Relaxed point defects in Hf2TaC3 (Pnma)

Each is one defect in a periodic cell, named by the atoms that it adds and removes. Nearby atoms may have rearranged, and its site needn't be the most stable one. Unless it was free, the lattice is the bulk crystal's, which may come from another functional.

One interstitial H atom (C24HHf16Ta8), relaxed in r2SCAN with the lattice free:
49
Lattice="0.0006 -9.1681 -0.0137 6.4798 13.7517 0.0213 0.0015 -4.5695 9.6965" pbc="T T T"
C 2.461 -3.435 0.783
Ta 2.438 -1.132 0.826
C 2.459 1.151 0.782
Hf 5.661 3.447 0.815
C 5.641 5.736 0.783
Hf 5.642 8.025 0.827
C 5.641 10.316 0.799
Ta 2.468 3.438 0.855
Hf 0.806 -8.015 2.399
C 0.813 -5.727 2.405
Hf 0.807 -3.435 2.413
C 0.808 -1.14 2.428
C 4.046 -1.142 2.418
Hf 4.047 1.144 2.439
C 4.051 3.44 2.424
Hf 4.045 5.736 2.444
Hf 2.416 -5.73 4.034
Hf 2.42 -1.144 4.03
Ta 5.673 3.44 4.013
Ta 5.682 8.022 4.042
C 2.402 -3.436 4.058
C 2.398 1.145 4.066
C 5.698 1.146 4.063
C 5.702 5.731 4.069
C 0.784 -5.73 5.621
Ta 0.807 -3.424 5.649
C 4.093 -1.15 5.631
C 0.786 -1.148 5.642
Hf 4.056 1.143 5.643
C 4.071 3.434 5.64
Hf 4.065 5.726 5.649
Ta 0.809 -8.034 5.654
Hf 2.425 -5.723 7.249
Hf 2.521 -1.168 7.217
Hf 5.598 3.418 7.244
C 2.438 -3.434 7.268
C 2.43 1.142 7.283
C 5.671 1.15 7.27
C 5.679 5.726 7.286
Hf 5.69 8.029 7.289
H 0.841 -9.689 8.011
C 0.844 -10.331 8.938
Hf 0.824 -7.937 8.919
C 0.843 -5.713 8.906
Hf 0.823 -3.441 8.882
Ta 4.058 -3.43 8.879
C 4.032 -1.138 8.911
Ta 4.044 1.151 8.888
C 4.022 3.448 8.917

One interstitial B atom (BC48Hf32Ta16), relaxed in r2SCAN with the lattice free:
97
Lattice="6.4607 9.1864 -0.0301 -6.4631 9.1881 -0.0298 6.4617 -0.0326 9.7334" pbc="T T T"
B -2.485 4.82 0.443
C -1.027 5.657 0.701
C 2.6 14.844 0.674
C -0.818 14.92 0.733
Hf -0.748 3.342 0.85
Ta 2.443 3.41 0.808
C 2.428 5.727 0.763
Hf -0.839 8.036 0.775
Hf 5.659 8.025 0.779
Ta -4.042 8.09 0.799
Ta 2.407 8.051 0.786
C -4.012 10.335 0.758
C -0.851 10.32 0.754
C 2.429 10.299 0.768
C 5.629 10.306 0.759
Ta 2.329 12.476 0.846
Hf -0.835 12.621 0.763
C 0.818 3.43 2.439
C 4.039 3.437 2.422
Hf 0.814 5.718 2.432
Hf 4.03 5.735 2.395
C -2.43 8.029 2.408
C 0.778 8.006 2.397
C 4.039 8.022 2.398
Hf -2.429 10.322 2.415
Hf 0.782 10.306 2.4
Hf 4.032 10.31 2.422
Hf 7.278 10.306 2.402
C 0.788 12.61 2.404
Hf 0.799 14.911 2.39
C 0.832 17.199 2.361
C 4.048 12.569 2.48
Hf 4.032 14.932 2.537
Hf 2.42 3.426 4.049
C 2.375 5.729 4.028
C 5.7 5.725 4.03
Ta -0.805 8.044 4.038
Hf 2.409 8.036 4.009
Ta 5.662 8.046 3.992
C 5.687 10.321 4.048
Ta -0.817 12.612 3.986
Hf 2.407 12.61 4.042
Ta 5.654 12.592 4.023
C 2.393 14.919 4.037
Hf 2.416 17.221 4.015
C 2.399 1.142 4.084
C -0.782 5.733 4.075
C -0.794 10.326 4.051
C 2.38 10.317 4.051
Hf 4.052 5.745 5.555
C 0.767 8.03 5.613
C 4.067 8.049 5.584
C 7.257 8.032 5.612
Hf 4.046 10.331 5.636
C 0.77 12.623 5.626
C 4.07 12.618 5.626
C 7.251 12.623 5.63
C 4.07 17.213 5.603
Hf 4.046 1.146 5.687
C 4.066 3.439 5.655
Ta 0.79 5.729 5.667
Ta 7.273 5.725 5.668
Ta 0.793 10.328 5.653
Ta 7.278 10.326 5.655
Hf 4.046 14.913 5.666
C 2.412 5.76 7.212
C 5.675 5.757 7.199
Hf 2.394 8.082 7.196
Hf 5.694 8.082 7.217
C 5.644 1.145 7.313
Hf 2.436 3.438 7.293
Hf 5.662 3.432 7.299
C 8.874 5.721 7.292
Hf -0.804 8.029 7.285
Hf 8.89 8.026 7.261
C 2.417 10.341 7.258
C 5.658 10.34 7.254
C 8.896 10.329 7.287
Hf 2.429 12.613 7.266
Hf 5.659 12.613 7.283
C 5.669 14.908 7.254
Ta 4.052 6.024 8.519
C 7.293 3.412 8.943
Hf 7.276 5.711 8.9
C 0.847 8.008 8.915
C 7.29 8.004 8.916
C 10.475 8.009 8.92
C 4.015 8.102 8.852
Ta 10.499 10.233 8.895
Hf 0.815 10.303 8.887
Ta 4.033 10.293 8.878
Hf 7.267 10.295 8.887
C 4.006 12.631 8.906
C 7.302 12.592 8.924
Ta 4.031 14.938 8.87
Hf 7.291 14.906 8.873
C 3.995 3.6 9.032

One interstitial Al atom (AlC48Hf32Ta16), relaxed in r2SCAN with the lattice free:
97
Lattice="6.4899 9.2266 0.0071 -6.4922 9.2283 0.0033 -6.4882 0.0063 9.7391" pbc="T T T"
C -0.846 1.149 0.781
Hf -0.845 3.425 0.824
C 2.477 5.691 0.756
C -4.02 5.791 0.794
C -0.862 5.753 0.804
Ta -4.05 8.109 0.81
Hf -0.817 8.073 0.803
C -4.03 10.357 0.786
C -0.828 10.362 0.79
C 2.461 10.468 0.842
Ta -4.063 12.634 0.838
Hf -0.766 12.622 0.833
Ta 2.445 12.658 0.817
C -0.807 14.961 0.788
Hf -0.831 17.312 0.808
Ta 2.42 8.416 1.162
C -2.429 3.485 2.447
C 0.82 3.47 2.418
Hf -2.446 5.77 2.435
Hf 0.802 5.765 2.427
C -5.694 8.077 2.418
C -2.423 8.075 2.418
Hf -5.68 10.391 2.416
Hf -2.437 10.384 2.439
C -2.433 12.688 2.422
Hf -2.44 14.991 2.435
Hf 0.822 14.993 2.417
Hf -2.406 1.213 2.51
C 0.802 8.102 2.484
C 4.053 8.111 2.467
Hf 0.782 10.437 2.492
C 0.817 12.708 2.459
Ta -0.802 3.467 4.047
Ta -7.289 8.09 4.042
Hf -4.065 8.088 3.988
Ta -0.804 8.081 4.044
Hf -4.058 12.703 4.048
Ta -0.805 12.681 4.049
Hf -4.058 3.483 4.073
C -4.089 5.777 4.093
C -0.777 5.78 4.077
Hf 2.426 8.094 4.135
C -7.27 10.396 4.082
C -4.086 10.397 4.055
C -0.786 10.394 4.086
C 2.407 10.413 4.126
C -4.079 15.006 4.056
C -0.782 15.008 4.075
Ta -5.72 5.754 5.642
C -5.73 8.08 5.602
C -2.393 8.095 5.627
Ta -5.7 10.438 5.634
Hf -2.405 10.417 5.635
C -5.689 12.702 5.639
C -2.404 12.702 5.64
C -5.701 3.483 5.662
C -2.393 3.469 5.66
Hf -2.416 5.777 5.678
C -8.886 8.083 5.672
C 0.775 8.076 5.676
Hf -8.916 10.395 5.693
Ta 0.823 10.404 5.71
Ta -5.659 14.987 5.704
Hf -2.439 14.997 5.671
Hf -4.077 8.255 6.999
Hf -4.051 3.457 7.292
C -7.326 5.765 7.255
Hf -10.536 8.091 7.304
Hf -7.311 8.074 7.288
Hf -0.795 8.086 7.302
C -10.544 10.388 7.31
C -7.28 10.359 7.297
C -4.042 10.424 7.284
C -0.82 10.372 7.308
Hf -7.24 12.633 7.284
Hf -4.041 12.687 7.286
Hf -0.836 12.653 7.288
C -7.254 14.972 7.288
C -4.053 15.004 7.295
C -4.036 5.806 7.356
Hf -5.667 1.145 8.925
C -5.664 3.418 8.945
Hf -5.925 5.576 8.9
Ta -8.983 5.745 8.917
C -8.942 8.049 8.949
Ta -8.92 10.398 8.921
Hf -5.654 10.376 8.918
Ta -2.405 10.427 8.897
C -8.901 12.593 8.941
C -2.467 12.697 8.948
Ta -8.601 14.652 8.898
Hf -5.604 14.986 8.935
Al -3.946 6.95 9.028
C -5.599 8.059 8.962
C -2.474 8.166 8.954
C -5.61 12.661 8.953
C -5.653 17.297 8.954

One interstitial F atom (C48FHf32Ta16), relaxed in r2SCAN with the lattice free:
97
Lattice="6.4844 9.2385 -0.0263 -6.4666 9.2259 0.0096 6.4487 -0.0026 9.6996" pbc="T T T"
Ta 2.426 3.442 0.82
Hf -0.839 3.48 0.825
C -0.849 5.818 0.771
C 2.457 5.793 0.778
Hf -0.831 8.106 0.815
Ta 2.435 8.102 0.797
Hf 5.669 8.09 0.794
Ta -4.062 8.369 0.847
C 2.43 10.292 0.805
C -0.856 10.394 0.789
C 5.632 10.401 0.772
C -4.041 10.45 0.811
Hf -0.818 12.7 0.812
C -0.806 15.011 0.791
Ta 2.32 12.38 0.94
F 2.262 15.394 0.983
C 0.774 3.482 2.432
C 4.026 3.485 2.43
Hf 0.803 5.781 2.408
Hf 4.007 5.781 2.425
C -2.469 8.087 2.416
C 0.79 8.075 2.434
C 4.04 8.08 2.421
C 7.268 8.113 2.419
Hf 7.253 10.436 2.409
C 0.797 12.693 2.435
C 4.019 12.687 2.428
Hf 0.743 10.34 2.464
Hf -2.44 10.416 2.468
Hf 4.038 10.371 2.454
Hf 0.695 15.01 2.532
Hf 4.097 15.004 2.491
Hf 2.396 3.475 4.043
Hf 2.399 8.092 4.043
Ta 5.639 8.145 4.028
Ta -0.854 12.663 4.04
Ta 5.659 12.68 4.029
C 2.403 15.017 4.023
Hf 2.407 17.322 4.031
C 2.367 1.179 4.086
C -0.82 5.776 4.055
C 2.37 5.785 4.062
C 5.67 5.791 4.064
Ta -0.828 8.114 4.061
C -0.811 10.381 4.082
C 2.377 10.38 4.079
C 5.676 10.402 4.057
Hf 2.398 12.699 4.058
C 4.044 3.475 5.65
Hf 4.038 5.792 5.617
C 0.762 8.08 5.642
C 4.066 8.111 5.616
C 7.249 8.103 5.616
Ta 7.278 10.414 5.648
C 0.771 12.708 5.642
C 4.067 12.708 5.632
C 7.248 12.713 5.622
C 4.073 17.315 5.628
Hf 4.023 1.163 5.654
Ta 0.789 5.789 5.65
Ta 7.28 5.768 5.683
Ta 0.792 10.386 5.674
Hf 4.027 10.405 5.659
Hf 4.048 15.013 5.664
Hf 5.693 3.445 7.232
C 5.686 5.807 7.224
Hf 8.899 8.096 7.245
Hf 5.702 8.161 7.228
C 5.629 1.153 7.287
Hf 2.394 3.473 7.254
C 2.42 5.822 7.264
C 8.889 5.781 7.261
Hf -0.824 8.082 7.291
Hf 2.404 8.11 7.267
C 2.406 10.411 7.278
C 5.65 10.411 7.266
C 8.878 10.39 7.252
Hf 2.424 12.699 7.271
Hf 5.644 12.691 7.277
C 5.693 15.011 7.28
Ta 4.223 6.025 8.664
Ta 10.533 10.337 8.836
Hf 7.24 14.99 8.826
C 3.985 3.252 8.908
C 7.269 3.479 8.914
Hf 7.3 5.785 8.89
C 3.986 8.129 8.92
C 7.303 8.095 8.901
C 10.469 8.056 8.906
Hf 0.779 10.42 8.894
Ta 4.023 10.438 8.888
Hf 7.251 10.374 8.881
C 4.002 12.723 8.912
C 7.274 12.684 8.923
Ta 4.003 14.984 8.894
C 0.833 8.078 8.955
C 3.388 4.368 9.476

One interstitial N atom (C48Hf32NTa16), relaxed in r2SCAN with the lattice free:
97
Lattice="6.466 9.2224 0.0057 -6.4747 9.2286 -0.0142 -6.4554 -0.0014 9.6952" pbc="T T T"
C -0.833 1.157 0.773
Hf -0.821 3.46 0.783
C -4.012 5.775 0.763
C -0.84 5.774 0.763
C 2.454 5.762 0.773
Ta -4.049 8.081 0.8
Hf -0.816 8.082 0.781
Ta 2.413 8.088 0.803
C -4.02 10.373 0.766
C -0.844 10.38 0.76
C 2.454 10.382 0.77
Ta -4.05 12.673 0.783
Hf -0.817 12.682 0.787
Ta 2.424 12.682 0.801
C -0.836 14.983 0.761
Hf -0.826 17.293 0.77
Hf -2.424 1.165 2.417
C -2.423 3.472 2.397
C 0.812 3.476 2.404
Hf -2.439 5.784 2.415
Hf 0.802 5.778 2.391
C -5.668 8.061 2.396
C -2.445 8.079 2.415
C 0.803 8.079 2.405
C 4.042 8.066 2.404
Hf -5.686 10.408 2.395
Hf -2.44 10.381 2.42
Hf 0.801 10.378 2.395
C -2.426 12.68 2.397
C 0.81 12.677 2.409
Hf -2.459 14.961 2.375
Hf 0.804 14.969 2.387
Ta -7.352 7.922 3.909
Hf -4.042 3.455 4.021
Ta -0.823 3.497 3.985
C -4.044 5.732 4.035
C -0.782 5.794 4.041
Ta -0.809 8.085 4.012
Hf 2.415 8.065 4.025
C -4.063 10.431 4.043
C -0.782 10.371 4.046
C 2.401 10.372 4.05
C -7.285 10.547 3.994
Hf -4.035 12.726 4.006
Ta -0.795 12.68 4.015
C -0.796 14.943 4.021
C -4.077 14.999 4.03
Hf -4.086 8.067 4.052
N -6.052 8.762 5.213
C -5.681 3.393 5.61
C -2.386 3.467 5.618
Hf -2.392 5.759 5.638
C -8.849 8.061 5.59
C -2.395 8.072 5.619
C 0.797 8.092 5.622
Ta 0.807 10.342 5.639
Hf -8.862 10.401 5.608
Hf -2.421 10.384 5.638
C -2.379 12.693 5.615
C -5.678 12.784 5.611
Ta -5.669 15.023 5.625
Hf -2.407 14.979 5.633
Ta -5.592 5.648 5.699
C -5.56 7.648 5.745
Ta -5.606 10.673 5.694
Hf -10.488 8.073 7.23
Hf -7.232 8.065 7.235
C -10.489 10.375 7.245
C -4.047 10.387 7.241
Hf -7.258 3.446 7.268
Hf -4.011 3.43 7.258
C -7.277 5.733 7.283
C -4.01 5.726 7.28
C -0.79 5.778 7.259
Hf -3.954 8.03 7.319
Hf -0.782 8.069 7.266
C -7.268 10.421 7.255
C -0.798 10.371 7.259
Hf -7.271 12.728 7.276
Hf -4.004 12.733 7.271
C -4.021 15.005 7.258
Hf -5.636 1.145 8.876
C -5.61 3.446 8.901
Hf -5.636 5.746 8.892
Ta -2.405 5.739 8.874
Ta -8.875 5.772 8.855
C -8.888 8.074 8.872
C -5.615 8.07 8.891
C -2.429 8.071 8.91
Ta -8.876 10.391 8.856
Hf -5.64 10.389 8.862
Ta -2.414 10.384 8.869
C -8.907 12.678 8.89
C -5.612 12.7 8.902
C -2.437 12.681 8.902
Hf -5.638 15.001 8.872
C -5.612 17.298 8.893
